Relaxed structures from a DFT study of the N vacancy at the I1 stacking fault on (0001) in AlN (P63mc)

They can include metastable forms and reference structures, such as a clean host or a free molecule. Learned potentials proposed many of the starting structures, and made any amorphous part.

A guest at one site (Al132N131, charge +1), relaxed in r2SCAN:
263
Lattice="9.3213 -5.3817 0 0 10.7633 0 -1.5536 0.8969 27.4203" pbc="T T T"
N 4.66 -2.69 1.887
N 7.767 -2.69 1.888
N 0 0.001 1.891
N 3.106 0.001 1.891
N 6.214 0.001 1.887
N 1.553 2.691 1.891
N 4.66 2.691 1.888
N 7.768 2.691 1.887
N 0 5.382 1.887
N 3.107 5.382 1.887
N 6.214 5.382 1.887
N 1.553 8.073 1.888
Al 7.766 -4.484 2.468
Al 3.107 -1.795 2.468
Al 6.213 -1.793 2.468
Al 1.553 0.898 2.47
Al 4.662 0.898 2.468
Al 7.767 0.898 2.468
Al -0.001 3.589 2.468
Al 3.108 3.589 2.468
Al 6.215 3.589 2.468
Al 1.553 6.278 2.468
Al 4.66 6.279 2.468
Al -0.001 8.969 2.468
N 7.767 -4.484 4.376
N 3.107 -1.794 4.376
N 6.213 -1.793 4.373
N 1.553 0.897 4.387
N 4.661 0.897 4.376
N 7.767 0.897 4.374
N 0 3.589 4.376
N 3.107 3.589 4.376
N 6.214 3.589 4.373
N 1.553 6.279 4.373
N 4.66 6.279 4.374
N 0 8.97 4.376
Al 3.113 -0.003 4.944
Al 1.553 2.698 4.944
Al -0.006 10.76 4.944
Al 4.662 -2.692 4.954
Al 7.765 -2.689 4.953
Al 6.216 0 4.954
Al 4.663 2.693 4.953
Al 7.766 2.69 4.954
Al -0.001 5.384 4.954
Al 3.107 5.384 4.954
Al 6.212 5.381 4.954
Al 1.553 8.07 4.953
N 4.659 -2.689 6.86
N 7.766 -2.69 6.859
N 0 0 6.871
N 3.107 0 6.871
N 6.212 0.001 6.86
N 1.553 2.691 6.872
N 4.662 2.692 6.859
N 7.769 2.692 6.86
N 0 5.381 6.86
N 3.107 5.381 6.86
N 6.215 5.383 6.86
N 1.553 8.072 6.859
Al 7.759 -4.478 7.441
Al 6.212 -1.792 7.444
Al 1.553 0.897 7.351
Al 4.668 0.903 7.441
Al 7.767 0.897 7.442
Al -0.01 3.592 7.441
Al 3.116 3.592 7.441
Al 6.216 3.59 7.444
Al 1.553 6.277 7.444
Al 4.66 6.279 7.442
Al 0.001 8.96 7.441
Al 3.106 8.96 7.441
N 7.776 -4.48 9.343
N 3.099 -1.788 9.343
N 6.213 -1.793 9.345
N 4.652 0.902 9.343
N 7.768 0.897 9.345
N 0 3.579 9.343
N 3.106 3.579 9.343
N 6.215 3.589 9.345
N 1.553 6.278 9.345
N 4.66 6.279 9.345
N 0.008 8.976 9.343
Al 4.665 -2.693 9.943
Al 7.761 -2.687 9.946
Al 6.219 -0.002 9.943
Al 4.666 2.695 9.946
Al 7.763 2.688 9.943
Al -0.001 5.388 9.943
Al 3.107 5.388 9.943
Al 6.209 5.38 9.943
Al 1.553 8.066 9.946
Al 3.149 -0.024 9.953
Al 1.553 2.74 9.953
Al -0.042 10.74 9.953
N 4.657 -2.689 11.835
N 7.766 -2.689 11.836
N 0.007 0.005 11.826
N 3.099 0.005 11.826
N 6.211 0.002 11.835
N 1.553 2.683 11.826
N 4.662 2.692 11.836
N 7.77 2.693 11.835
N 0 5.379 11.835
N 3.107 5.379 11.835
N 6.217 5.384 11.835
N 1.553 8.071 11.836
Al 7.762 -4.478 12.442
Al 6.211 -1.792 12.441
Al 1.553 0.897 12.445
Al 4.666 0.903 12.442
Al 7.767 0.897 12.439
Al -0.008 3.59 12.442
Al 3.114 3.59 12.442
Al 6.217 3.59 12.441
Al 1.553 6.276 12.441
Al 4.66 6.279 12.439
Al 0.002 8.962 12.442
Al 3.104 8.963 12.442
N 7.77 -4.485 14.34
N 3.106 -1.791 14.34
N 6.214 -1.794 14.342
N 1.553 0.897 14.339
N 4.658 0.897 14.34
N 7.767 0.897 14.341
N 0.002 3.587 14.34
N 3.105 3.587 14.34
N 6.214 3.588 14.342
N 1.553 6.279 14.342
N 4.66 6.279 14.341
N 0 8.972 14.34
Al 6.214 -3.587 14.957
Al 1.553 -0.897 14.958
Al 4.661 -0.897 14.957
Al 7.768 -0.896 14.957
Al 0 1.794 14.958
Al 3.107 1.794 14.958
Al 6.214 1.794 14.957
Al 1.553 4.486 14.957
Al 4.66 4.485 14.957
Al 7.767 4.485 14.957
Al -0.001 7.176 14.957
Al 3.107 7.176 14.957
N 6.214 -3.588 16.848
N 1.553 -0.896 16.848
N 4.66 -0.896 16.848
N 7.768 -0.897 16.848
N 0 1.794 16.848
N 3.106 1.794 16.848
N 6.213 1.794 16.848
N 1.553 4.485 16.848
N 4.66 4.485 16.848
N 7.767 4.485 16.848
N 0 7.177 16.848
N 3.107 7.177 16.848
Al 7.768 -4.484 17.449
Al 3.107 -1.793 17.449
Al 6.214 -1.794 17.449
Al 4.66 0.897 17.45
Al 7.767 0.897 17.448
Al 0 3.588 17.449
Al 3.107 3.588 17.45
Al 6.214 3.588 17.449
Al 1.553 6.28 17.449
Al 4.66 6.279 17.448
Al 0 8.97 17.449
Al 1.553 0.897 17.45
N 7.768 -4.484 19.343
N 3.107 -1.793 19.343
N 6.214 -1.793 19.343
N 1.553 0.897 19.344
N 4.66 0.897 19.343
N 7.767 0.897 19.343
N 0 3.588 19.343
N 3.107 3.588 19.343
N 6.214 3.588 19.343
N 1.553 6.279 19.343
N 4.66 6.279 19.343
N 0 8.97 19.343
Al 6.214 -3.587 19.94
Al 1.553 -0.896 19.941
Al 4.66 -0.897 19.94
Al 7.767 -0.896 19.94
Al 0 1.794 19.941
Al 3.107 1.794 19.941
Al 6.214 1.794 19.94
Al 1.553 4.485 19.94
Al 4.66 4.485 19.94
Al 7.767 4.485 19.94
Al 0 7.176 19.94
Al 3.107 7.176 19.94
N 6.214 -3.587 21.837
N 1.553 -0.896 21.837
N 4.66 -0.896 21.837
N 7.768 -0.896 21.837
N 0 1.794 21.837
N 3.107 1.794 21.837
N 6.214 1.794 21.837
N 1.553 4.485 21.837
N 4.66 4.485 21.837
N 7.767 4.485 21.837
N 0 7.176 21.837
N 3.107 7.176 21.837
Al 7.767 -4.484 22.43
Al 3.107 -1.793 22.43
Al 6.214 -1.793 22.43
Al 1.553 0.898 22.43
Al 4.66 0.898 22.43
Al 7.768 0.897 22.429
Al 0 3.588 22.43
Al 3.107 3.588 22.43
Al 6.214 3.588 22.43
Al 1.553 6.279 22.43
Al 4.66 6.279 22.429
Al 0 8.97 22.43
N 7.768 -4.484 24.329
N 3.107 -1.793 24.329
N 6.214 -1.793 24.329
N 1.553 0.898 24.329
N 4.66 0.898 24.329
N 7.768 0.897 24.329
N 0 3.588 24.329
N 3.107 3.588 24.329
N 6.214 3.588 24.329
N 1.553 6.279 24.329
N 4.661 6.279 24.329
N 0 8.97 24.329
Al 6.214 -3.587 24.918
Al 1.553 -0.896 24.918
Al 4.66 -0.896 24.917
Al 7.768 -0.897 24.918
Al 0 1.794 24.918
Al 3.107 1.794 24.918
Al 6.214 1.794 24.917
Al 1.553 4.485 24.918
Al 4.66 4.485 24.917
Al 7.768 4.485 24.918
Al 0 7.176 24.917
Al 3.107 7.176 24.917
N 6.214 -3.587 26.82
N 1.553 -0.896 26.82
N 4.661 -0.896 26.819
N 7.768 -0.897 26.82
N 0 1.794 26.821
N 3.106 1.794 26.82
N 6.214 1.794 26.819
N 1.553 4.485 26.82
N 4.66 4.485 26.819
N 7.768 4.486 26.82
N 0 7.176 26.819
N 3.107 7.176 26.819
Al 7.768 -4.484 27.405
Al 3.107 -1.793 27.403
Al 6.214 -1.793 27.404
Al 1.553 0.898 27.405
Al 4.661 0.898 27.403
Al 7.767 0.898 27.403
Al 0 3.588 27.405
Al 3.107 3.588 27.404
Al 6.214 3.588 27.403
Al 1.553 6.279 27.403
Al 4.66 6.279 27.403
Al 0 8.97 27.404

A guest at one site (Al132N131, charge +1), relaxed in r2SCAN:
263
Lattice="9.3213 -5.3817 0 0 10.7633 0 -1.5536 0.8969 27.4203" pbc="T T T"
N 4.66 -2.69 1.871
N 7.776 -2.695 1.869
N 0 0.01 1.869
N 3.106 0.01 1.869
N 6.215 0 1.872
N 4.652 2.687 1.869
N 7.768 2.691 1.871
N 0.008 5.377 1.869
N 3.099 5.377 1.869
N 6.213 5.381 1.872
N 1.553 8.075 1.872
Al 6.209 -1.791 2.47
Al 1.553 0.849 2.479
Al 4.667 0.894 2.473
Al 7.763 0.901 2.47
Al -0.042 3.612 2.479
Al 3.149 3.612 2.479
Al 6.219 3.59 2.47
Al 1.553 6.286 2.473
Al 4.665 6.282 2.47
Al 7.762 6.275 2.473
Al -0.001 8.964 2.47
Al 3.108 8.964 2.47
N 3.107 -1.79 4.362
N 6.217 -1.795 4.362
N 1.553 0.906 4.351
N 4.662 0.896 4.363
N 7.77 0.895 4.362
N 0.008 3.584 4.351
N 3.099 3.584 4.351
N 6.211 3.587 4.361
N 1.553 6.281 4.363
N 4.658 6.277 4.362
N 7.766 6.278 4.363
N 0 8.973 4.362
Al 4.66 -2.69 4.966
Al 7.763 -2.696 4.968
Al 3.114 -0.001 4.968
Al 6.217 -0.001 4.967
Al 1.553 2.691 4.971
Al 4.665 2.686 4.968
Al 7.768 2.691 4.966
Al 0.002 5.389 4.968
Al 3.104 5.389 4.968
Al 6.211 5.38 4.967
Al 1.553 8.076 4.967
Al -0.008 10.762 4.968
N 4.66 -2.69 6.856
N 7.77 -2.689 6.855
N 0.002 0.002 6.855
N 3.105 0.002 6.855
N 6.214 0.001 6.857
N 1.553 2.691 6.855
N 4.658 2.692 6.855
N 7.768 2.691 6.856
N 0 5.379 6.855
N 3.107 5.379 6.855
N 6.214 5.382 6.857
N 1.553 8.072 6.857
Al 7.768 -4.484 7.461
Al 3.107 -1.794 7.461
Al 6.214 -1.793 7.461
Al 1.553 0.897 7.465
Al 4.66 0.897 7.461
Al 7.767 0.897 7.461
Al 0 3.588 7.465
Al 3.107 3.588 7.465
Al 6.214 3.588 7.461
Al 1.553 6.279 7.461
Al 4.661 6.279 7.461
Al 0 8.969 7.461
N 7.768 -4.484 9.352
N 3.107 -1.793 9.352
N 6.214 -1.794 9.352
N 1.553 0.898 9.354
N 4.66 0.897 9.352
N 7.768 0.897 9.352
N 0 3.588 9.354
N 3.106 3.588 9.354
N 6.213 3.588 9.352
N 1.553 6.279 9.352
N 4.66 6.279 9.352
N 0 8.97 9.352
Al 4.66 -2.69 9.953
Al 7.767 -2.691 9.955
Al -0.001 0 9.955
Al 3.107 0 9.955
Al 6.214 0 9.953
Al 1.553 2.691 9.957
Al 4.661 2.691 9.955
Al 7.768 2.691 9.953
Al 0 5.382 9.955
Al 3.107 5.382 9.955
Al 6.214 5.382 9.953
Al 1.553 8.073 9.953
N 4.66 -2.69 11.848
N 7.768 -2.691 11.848
N 0 0 11.848
N 3.107 0 11.848
N 6.214 0 11.848
N 1.553 2.691 11.849
N 4.66 2.691 11.848
N 7.768 2.691 11.848
N 0 5.382 11.848
N 3.107 5.382 11.848
N 6.214 5.382 11.848
N 1.553 8.073 11.848
Al 7.767 -4.484 12.446
Al 3.107 -1.794 12.445
Al 6.214 -1.793 12.445
Al 1.553 0.897 12.446
Al 4.661 0.897 12.446
Al 7.767 0.897 12.445
Al 0 3.588 12.446
Al 3.107 3.588 12.446
Al 6.214 3.588 12.445
Al 1.553 6.279 12.446
Al 4.661 6.279 12.445
Al 0 8.97 12.445
N 7.768 -4.484 14.354
N 3.107 -1.794 14.354
N 6.214 -1.793 14.354
N 1.553 0.897 14.355
N 4.66 0.897 14.354
N 7.767 0.897 14.354
N 0 3.588 14.355
N 3.107 3.588 14.355
N 6.214 3.588 14.354
N 1.553 6.279 14.354
N 4.661 6.279 14.354
N 0 8.97 14.354
Al 6.214 -3.587 14.959
Al 1.553 -0.897 14.959
Al 4.66 -0.897 14.959
Al 7.767 -0.897 14.959
Al 0 1.794 14.959
Al 3.107 1.794 14.959
Al 6.214 1.794 14.959
Al 1.553 4.485 14.959
Al 4.66 4.485 14.959
Al 7.768 4.485 14.959
Al 0 7.176 14.959
Al 3.107 7.176 14.959
N 6.214 -3.587 16.858
N 1.553 -0.896 16.857
N 4.661 -0.897 16.857
N 7.768 -0.897 16.858
N 0 1.794 16.858
N 3.107 1.794 16.858
N 6.214 1.794 16.857
N 1.553 4.485 16.858
N 4.66 4.485 16.857
N 7.768 4.485 16.857
N 0 7.176 16.858
N 3.107 7.176 16.857
Al 7.768 -4.484 17.446
Al 3.107 -1.794 17.445
Al 6.214 -1.793 17.446
Al 1.553 0.897 17.446
Al 4.66 0.897 17.445
Al 7.768 0.897 17.446
Al 0 3.588 17.446
Al 3.107 3.588 17.446
Al 6.214 3.588 17.445
Al 1.553 6.279 17.446
Al 4.66 6.279 17.445
Al 0 8.97 17.445
N 7.768 -4.484 19.348
N 3.107 -1.794 19.347
N 6.214 -1.793 19.348
N 1.553 0.898 19.348
N 4.66 0.897 19.347
N 7.768 0.897 19.348
N 0 3.588 19.349
N 3.106 3.588 19.348
N 6.214 3.588 19.347
N 1.553 6.279 19.348
N 4.661 6.279 19.347
N 0 8.97 19.347
Al 6.214 -3.587 19.931
Al 1.553 -0.897 19.931
Al 4.66 -0.897 19.931
Al 7.768 -0.897 19.933
Al 0 1.794 19.933
Al 3.107 1.794 19.931
Al 6.214 1.794 19.931
Al 1.553 4.485 19.933
Al 4.66 4.485 19.931
Al 7.767 4.485 19.931
Al 0 7.176 19.931
Al 3.107 7.176 19.931
N 6.214 -3.587 21.836
N 1.553 -0.896 21.835
N 4.66 -0.897 21.835
N 7.768 -0.897 21.839
N 0 1.795 21.839
N 3.107 1.794 21.836
N 6.214 1.794 21.835
N 1.553 4.485 21.839
N 4.66 4.485 21.835
N 7.767 4.485 21.835
N 0 7.176 21.836
N 3.107 7.176 21.835
Al 3.107 -1.794 22.416
Al 6.213 -1.794 22.416
Al 1.554 0.896 22.416
Al 4.661 0.897 22.416
Al 7.767 0.899 22.416
Al 0 3.588 22.418
Al 3.108 3.588 22.416
Al 6.214 3.588 22.416
Al 1.554 6.28 22.416
Al 4.66 6.279 22.416
Al 7.766 6.278 22.416
Al 0 8.97 22.416
N 7.767 -4.485 24.324
N 3.107 -1.793 24.321
N 6.214 -1.793 24.324
N 1.553 0.897 24.324
N 4.661 0.897 24.321
N 7.767 0.898 24.324
N 0 3.588 24.335
N 3.107 3.588 24.324
N 6.214 3.588 24.321
N 1.553 6.279 24.324
N 4.66 6.279 24.321
N 0 8.97 24.321
Al 4.658 -0.896 24.902
Al 7.762 -0.893 24.891
Al 0 1.787 24.891
Al 3.109 1.793 24.901
Al 6.212 1.796 24.902
Al 1.559 4.489 24.891
Al 4.662 4.486 24.902
Al 7.767 4.483 24.902
Al 0 7.179 24.901
Al 3.108 7.177 24.902
Al 6.212 7.175 24.901
Al 1.554 9.865 24.902
N 1.553 -0.895 26.807
N 4.662 -0.897 26.807
N 7.768 -0.897 26.819
N 0 1.794 26.819
N 3.108 1.794 26.806
N 6.215 1.793 26.807
N 1.553 4.485 26.819
N 4.659 4.484 26.807
N 7.768 4.487 26.807
N 0 7.177 26.806
N 3.106 7.175 26.807
N 6.213 7.175 26.806
Al 0 3.588 27.298
Al 3.107 -1.793 27.39
Al 6.206 -1.8 27.388
Al 1.563 0.893 27.388
Al 4.663 0.896 27.391
Al 3.115 3.582 27.388
Al 6.214 3.588 27.39
Al -1.553 6.289 27.388
Al 1.552 6.289 27.388
Al 4.658 6.278 27.391
Al 7.758 6.275 27.388
Al 0 8.972 27.391

A guest at one site (Al132N131, charge +1), relaxed in r2SCAN:
263
Lattice="9.3213 -5.3817 0 0 10.7633 0 -1.5536 0.8969 27.4203" pbc="T T T"
N 4.658 -2.688 1.871
N 7.766 -2.689 1.872
N 0.008 0.005 1.861
N 3.099 0.005 1.861
N 6.211 0.002 1.871
N 1.553 2.682 1.861
N 4.662 2.692 1.872
N 7.771 2.693 1.871
N 0 5.379 1.871
N 3.107 5.379 1.871
N 6.217 5.384 1.871
N 1.553 8.071 1.872
Al 7.763 -4.478 2.478
Al 6.211 -1.792 2.476
Al 1.553 0.898 2.481
Al 4.665 0.903 2.478
Al 7.768 0.898 2.475
Al -0.008 3.59 2.478
Al 3.114 3.59 2.478
Al 6.217 3.59 2.477
Al 1.553 6.276 2.476
Al 4.661 6.279 2.475
Al 0.002 8.963 2.478
Al 3.105 8.963 2.478
N 7.77 -4.485 4.365
N 3.107 -1.79 4.365
N 6.214 -1.794 4.366
N 1.553 0.898 4.364
N 4.658 0.896 4.365
N 7.768 0.898 4.366
N 0.002 3.587 4.365
N 3.105 3.587 4.365
N 6.214 3.588 4.366
N 1.553 6.28 4.366
N 4.66 6.279 4.366
N 0 8.973 4.365
Al 4.661 -2.69 4.97
Al 7.768 -2.69 4.971
Al 0 0.001 4.974
Al 3.107 0.001 4.974
Al 6.214 0 4.97
Al 1.553 2.692 4.974
Al 4.66 2.691 4.971
Al 7.767 2.691 4.97
Al 0 5.383 4.97
Al 3.107 5.383 4.97
Al 6.214 5.382 4.97
Al 1.553 8.073 4.971
N 4.66 -2.69 6.862
N 7.768 -2.69 6.862
N 0 0.001 6.863
N 3.106 0.001 6.863
N 6.213 0.001 6.862
N 1.553 2.691 6.863
N 4.66 2.691 6.862
N 7.768 2.692 6.862
N 0 5.382 6.862
N 3.107 5.382 6.862
N 6.214 5.383 6.862
N 1.553 8.073 6.862
Al 7.767 -4.484 7.464
Al 3.107 -1.794 7.464
Al 6.214 -1.793 7.463
Al 1.553 0.898 7.466
Al 4.661 0.898 7.464
Al 7.767 0.898 7.463
Al -0.001 3.589 7.464
Al 3.107 3.589 7.464
Al 6.214 3.589 7.463
Al 1.553 6.279 7.463
Al 4.66 6.279 7.463
Al 0 8.97 7.464
N 7.767 -4.484 9.357
N 3.107 -1.793 9.357
N 6.214 -1.793 9.356
N 1.553 0.898 9.358
N 4.66 0.898 9.357
N 7.767 0.898 9.356
N 0 3.588 9.357
N 3.107 3.588 9.357
N 6.214 3.588 9.356
N 1.553 6.279 9.356
N 4.66 6.279 9.356
N 0 8.97 9.357
Al 4.66 -2.69 9.954
Al 7.767 -2.69 9.954
Al -0.001 0.001 9.955
Al 3.107 0.001 9.955
Al 6.214 0.001 9.954
Al 1.553 2.692 9.955
Al 4.661 2.692 9.954
Al 7.767 2.691 9.954
Al 0 5.382 9.954
Al 3.107 5.382 9.954
Al 6.214 5.382 9.954
Al 1.553 8.073 9.954
N 4.66 -2.69 11.851
N 7.767 -2.69 11.851
N 0 0.001 11.851
N 3.107 0.001 11.851
N 6.214 0.001 11.851
N 1.553 2.692 11.851
N 4.66 2.692 11.851
N 7.767 2.691 11.851
N 0 5.382 11.851
N 3.107 5.382 11.851
N 6.214 5.382 11.851
N 1.553 8.073 11.851
Al 7.767 -4.484 12.444
Al 3.107 -1.793 12.444
Al 6.214 -1.793 12.444
Al 1.553 0.898 12.444
Al 4.66 0.898 12.444
Al 7.767 0.897 12.444
Al 0 3.588 12.444
Al 3.107 3.588 12.444
Al 6.214 3.588 12.444
Al 1.553 6.279 12.444
Al 4.66 6.279 12.444
Al 0 8.97 12.444
N 7.768 -4.484 14.356
N 3.107 -1.793 14.356
N 6.214 -1.793 14.356
N 1.553 0.898 14.356
N 4.66 0.898 14.356
N 7.767 0.897 14.356
N 0 3.588 14.356
N 3.107 3.588 14.356
N 6.214 3.589 14.356
N 1.553 6.279 14.356
N 4.661 6.279 14.356
N 0 8.97 14.356
Al 6.214 -3.587 14.957
Al 1.553 -0.896 14.957
Al 4.66 -0.896 14.956
Al 7.768 -0.896 14.957
Al 0 1.794 14.957
Al 3.107 1.794 14.957
Al 6.214 1.795 14.956
Al 1.553 4.485 14.957
Al 4.66 4.485 14.956
Al 7.768 4.486 14.957
Al 0 7.176 14.956
Al 3.107 7.176 14.956
N 6.214 -3.587 16.858
N 1.553 -0.896 16.858
N 4.661 -0.896 16.857
N 7.768 -0.897 16.858
N 0 1.794 16.859
N 3.106 1.794 16.858
N 6.214 1.794 16.857
N 1.553 4.485 16.858
N 4.66 4.485 16.857
N 7.768 4.486 16.858
N 0 7.176 16.857
N 3.107 7.176 16.857
Al 7.768 -4.484 17.443
Al 3.107 -1.793 17.441
Al 6.214 -1.793 17.441
Al 1.553 0.898 17.443
Al 4.661 0.897 17.441
Al 7.767 0.898 17.441
Al 0 3.588 17.443
Al 3.107 3.588 17.441
Al 6.214 3.588 17.441
Al 1.553 6.279 17.441
Al 4.66 6.279 17.441
Al 0 8.97 17.441
N 7.768 -4.484 19.349
N 3.107 -1.793 19.345
N 6.214 -1.793 19.346
N 1.553 0.898 19.349
N 4.66 0.898 19.345
N 7.767 0.897 19.345
N 0 3.588 19.349
N 3.107 3.588 19.346
N 6.214 3.588 19.345
N 1.553 6.279 19.345
N 4.661 6.279 19.345
N 0 8.97 19.346
Al 6.213 -3.587 19.926
Al 1.554 -0.898 19.926
Al 4.66 -0.896 19.926
Al 7.766 -0.895 19.926
Al 0 1.794 19.928
Al 3.108 1.795 19.926
Al 6.214 1.794 19.926
Al 1.554 4.486 19.926
Al 4.661 4.486 19.926
Al 7.767 4.484 19.926
Al 0 7.175 19.926
Al 3.107 7.176 19.926
N 6.214 -3.587 21.834
N 1.554 -0.897 21.834
N 4.66 -0.896 21.831
N 7.768 -0.896 21.834
N 0 1.794 21.845
N 3.107 1.794 21.834
N 6.214 1.794 21.831
N 1.553 4.485 21.834
N 4.661 4.485 21.831
N 7.767 4.485 21.834
N 0 7.176 21.831
N 3.107 7.176 21.831
Al 3.108 -1.795 22.411
Al 6.212 -1.792 22.411
Al 1.559 0.894 22.401
Al 4.662 0.897 22.412
Al 7.767 0.899 22.412
Al 0 3.595 22.401
Al 3.109 3.59 22.411
Al 6.212 3.587 22.412
Al 1.554 6.281 22.412
Al 4.659 6.278 22.412
Al 7.762 6.276 22.401
Al 0 8.967 22.411
N 7.768 -4.484 24.329
N 3.106 -1.792 24.317
N 6.213 -1.793 24.316
N 1.553 0.898 24.329
N 4.659 0.898 24.317
N 7.768 0.896 24.317
N 0 3.588 24.329
N 3.108 3.589 24.316
N 6.215 3.589 24.317
N 1.553 6.278 24.317
N 4.662 6.28 24.317
N 0 8.969 24.316
Al 0 1.794 24.809
Al 6.206 -3.581 24.898
Al 4.658 -0.895 24.901
Al 7.758 -0.893 24.898
Al 3.115 1.801 24.898
Al 6.214 1.794 24.899
Al 1.563 4.489 24.898
Al 4.663 4.487 24.901
Al 7.769 4.475 24.898
Al 0 7.174 24.901
Al 3.107 7.176 24.899
Al 1.552 9.857 24.898
N 6.223 -3.583 26.799
N 1.545 -0.891 26.799
N 4.659 -0.896 26.802
N 7.768 -0.906 26.799
N 3.098 1.799 26.799
N 6.214 1.794 26.801
N 1.553 4.476 26.799
N 4.662 4.486 26.802
N 7.776 4.491 26.799
N 0 7.174 26.802
N 3.107 7.176 26.801
Al 3.111 -1.796 27.4
Al 6.208 -1.79 27.403
Al 1.595 0.873 27.409
Al 4.665 0.895 27.4
Al 7.767 0.903 27.4
Al 0 3.637 27.409
Al 3.113 3.592 27.403
Al 6.21 3.585 27.4
Al 1.554 6.285 27.4
Al 4.655 6.277 27.4
Al 7.725 6.255 27.409
Al 0 8.963 27.403
